Relaxed structures: P4/mmm FePd(100) on F-43m BP(110)

3 cells of FePd(100) on 2 of BP(110), with [011] along [001]; the film is strained by −0.7% and −3.2% in the plane and +2.1% along its normal. The learned potential PET-MAD placed the film on the substrate, for up to three pairs of terminations. DFT then relaxed up to 6 Å on each side of the interface, with the rest of the substrate held and the rest of the film rigid, and the same atoms of each slab alone.

The interface (28 B, 15 Fe, 28 P and 15 Pd atoms), relaxed in r2SCAN+rVV10:
86
Lattice="0 4.527 0 -6.4021 0 0 0 0 48" pbc="T T F"
P -3.201 1.087 6.553
P 0 1.087 6.553
B -4.801 2.029 7.023
B -1.599 2.029 7.023
B -3.201 0.004 8.271
B 0 0.004 8.271
P -4.801 3.427 8.294
P -1.6 3.427 8.294
P -6.401 1.128 9.891
P -3.2 1.128 9.891
B -4.801 2.262 9.904
B -1.599 2.262 9.904
B -3.201 0 11.498
B 0 0 11.498
P -4.802 3.395 11.498
P -1.601 3.395 11.498
P -3.201 1.132 13.098
P 0 1.132 13.098
B -4.802 2.264 13.098
B -1.601 2.264 13.098
B -3.201 0 14.699
B 0 0 14.699
P -4.802 3.395 14.699
P -1.601 3.395 14.699
P -3.201 1.132 16.299
P 0 1.132 16.299
B -4.802 2.264 16.299
B -1.601 2.264 16.299
B -3.201 0 17.9
B 0 0 17.9
P -4.802 3.395 17.9
P -1.601 3.395 17.9
P -3.201 1.132 19.5
P 0 1.132 19.5
B -4.802 2.264 19.5
B -1.601 2.264 19.5
B -3.201 0 21.101
B 0 0 21.101
P -4.802 3.395 21.101
P -1.601 3.395 21.101
P -3.2 1.131 22.703
P 0 1.132 22.709
B -4.803 2.264 22.697
B -1.598 2.264 22.706
B -6.401 0.003 24.316
P -4.803 3.394 24.297
P -1.597 3.397 24.315
B -3.199 4.521 24.299
P -6.395 1.141 25.944
P -3.197 1.123 25.902
B -1.609 2.245 25.903
B -4.789 2.257 25.88
B -6.398 4.435 27.422
B -3.208 0.069 27.529
P -4.72 3.381 27.495
P -1.621 3.34 27.566
Fe -4.133 1.765 29.144
Fe -1.89 0.56 29.18
Fe -6.329 3.461 29.226
Pd -6.234 1.216 30.524
Pd -2.013 2.692 30.463
Pd -4.146 4.153 30.491
Fe -1.992 0.427 31.806
Fe -4.106 1.905 31.869
Fe -6.264 3.457 31.883
Pd -6.25 1.178 33.237
Pd -1.982 2.683 33.208
Pd -4.111 4.189 33.226
Fe -1.979 0.418 34.564
Fe -4.113 1.927 34.564
Fe -6.247 3.436 34.564
Pd -6.247 1.172 35.943
Pd -1.979 2.681 35.943
Pd -4.113 4.19 35.943
Fe -1.979 0.418 37.322
Fe -4.113 1.927 37.322
Fe -6.247 3.436 37.322
Pd -6.247 1.172 38.7
Pd -1.979 2.681 38.7
Pd -4.113 4.19 38.7
Fe -1.979 0.418 40.079
Fe -4.113 1.927 40.079
Fe -6.247 3.436 40.079
Pd -6.247 1.172 41.458
Pd -1.979 2.681 41.458
Pd -4.113 4.19 41.458

The strained slab of P4/mmm FePd(100) alone (15 Fe and 15 Pd atoms), relaxed in r2SCAN+rVV10:
30
Lattice="0 4.527 0 -6.4021 0 0 0 0 25.6" pbc="T T F"
Fe -1.946 0.394 6.849
Fe -4.08 1.903 6.849
Fe -6.214 3.412 6.849
Pd -6.214 1.148 7.98
Pd -1.946 2.657 7.98
Pd -4.08 4.166 7.98
Fe -1.946 0.394 9.369
Fe -4.08 1.903 9.369
Fe -6.214 3.412 9.369
Pd -6.214 1.148 10.753
Pd -1.946 2.657 10.753
Pd -4.08 4.166 10.753
Fe -1.946 0.394 12.111
Fe -4.08 1.903 12.111
Fe -6.214 3.412 12.111
Pd -6.214 1.148 13.489
Pd -1.946 2.657 13.489
Pd -4.08 4.166 13.489
Fe -1.946 0.394 14.868
Fe -4.08 1.903 14.868
Fe -6.214 3.412 14.868
Pd -6.214 1.148 16.247
Pd -1.946 2.657 16.247
Pd -4.08 4.166 16.247
Fe -1.946 0.394 17.625
Fe -4.08 1.903 17.625
Fe -6.214 3.412 17.625
Pd -6.214 1.148 19.004
Pd -1.946 2.657 19.004
Pd -4.08 4.166 19.004

The interface (28 B, 15 Fe, 28 P and 15 Pd atoms), relaxed in r2SCAN+rVV10:
86
Lattice="0 4.527 0 -6.4021 0 0 0 0 50.4" pbc="T T F"
P -3.201 1.087 7.558
P 0 1.087 7.558
B -4.801 2.029 8.029
B -1.599 2.029 8.029
B -3.201 0.004 9.277
B 0 0.004 9.277
P -4.801 3.427 9.299
P -1.6 3.427 9.299
P -6.401 1.128 10.897
P -3.2 1.128 10.897
B -4.801 2.262 10.91
B -1.599 2.262 10.91
B -3.201 0 12.503
B 0 0 12.503
P -4.802 3.395 12.503
P -1.601 3.395 12.503
P -3.201 1.132 14.104
P 0 1.132 14.104
B -4.802 2.264 14.104
B -1.601 2.264 14.104
B -3.201 0 15.704
B 0 0 15.704
P -4.802 3.395 15.704
P -1.601 3.395 15.704
P -3.201 1.132 17.305
P 0 1.132 17.305
B -4.802 2.264 17.305
B -1.601 2.264 17.305
B -3.201 0 18.905
B 0 0 18.905
P -4.802 3.395 18.905
P -1.601 3.395 18.905
P -3.201 1.132 20.506
P 0 1.132 20.506
B -4.802 2.264 20.506
B -1.601 2.264 20.506
B -3.201 0 22.106
B 0 0 22.106
P -4.802 3.395 22.106
P -1.601 3.395 22.106
P -3.202 1.13 23.708
P -0.003 1.13 23.713
B -4.805 2.26 23.705
B -1.602 2.262 23.71
P -4.805 3.393 25.306
P -1.602 3.392 25.32
B -3.205 4.518 25.302
B -0.002 4.523 25.318
P -6.398 1.147 26.935
P -3.208 1.128 26.902
B -1.608 2.219 26.899
B -4.795 2.25 26.891
B -0.011 4.388 28.346
B -3.202 4.501 28.43
P -4.78 3.401 28.483
P -1.651 3.381 28.488
Pd -2.648 0.864 30.34
Pd -4.859 2.237 30.462
Pd -0.499 3.878 30.482
Fe -2.69 3.091 31.727
Fe -4.699 4.512 31.791
Fe -0.511 1.538 31.886
Pd -2.613 0.8 33.156
Pd -4.768 2.254 33.187
Pd -0.49 3.794 33.188
Fe -2.636 3.053 34.536
Fe -4.751 0.002 34.559
Fe -0.497 1.531 34.578
Pd -2.631 0.774 35.91
Pd -4.765 2.283 35.91
Pd -0.497 3.792 35.91
Fe -4.765 0.019 37.289
Fe -0.497 1.528 37.289
Fe -2.631 3.037 37.289
Pd -2.631 0.774 38.668
Pd -4.765 2.283 38.668
Pd -0.497 3.792 38.668
Fe -4.765 0.019 40.047
Fe -0.497 1.528 40.047
Fe -2.631 3.037 40.047
Pd -2.631 0.774 41.425
Pd -4.765 2.283 41.425
Pd -0.497 3.792 41.425
Fe -4.765 0.019 42.804
Fe -0.497 1.528 42.804
Fe -2.631 3.037 42.804

The strained slab of P4/mmm FePd(100) alone (15 Fe and 15 Pd atoms), relaxed in r2SCAN+rVV10:
30
Lattice="0 4.527 0 -6.4021 0 0 0 0 25.6" pbc="T T F"
Pd -2.655 0.737 6.686
Pd -4.789 2.246 6.686
Pd -0.521 3.755 6.686
Fe -0.521 1.491 8.019
Fe -2.655 3 8.019
Fe -4.789 4.509 8.019
Pd -2.655 0.737 9.39
Pd -4.789 2.246 9.39
Pd -0.521 3.755 9.39
Fe -0.52 1.491 10.783
Fe -2.655 3 10.783
Fe -4.789 4.509 10.783
Pd -2.654 0.737 12.111
Pd -4.788 2.246 12.111
Pd -0.52 3.755 12.111
Fe -0.52 1.491 13.489
Fe -2.654 3 13.489
Fe -4.788 4.509 13.489
Pd -2.654 0.737 14.868
Pd -4.788 2.246 14.868
Pd -0.52 3.755 14.868
Fe -0.52 1.491 16.247
Fe -2.654 3 16.247
Fe -4.788 4.509 16.247
Pd -2.654 0.737 17.625
Pd -4.788 2.246 17.625
Pd -0.52 3.755 17.625
Fe -0.52 1.491 19.004
Fe -2.654 3 19.004
Fe -4.788 4.509 19.004
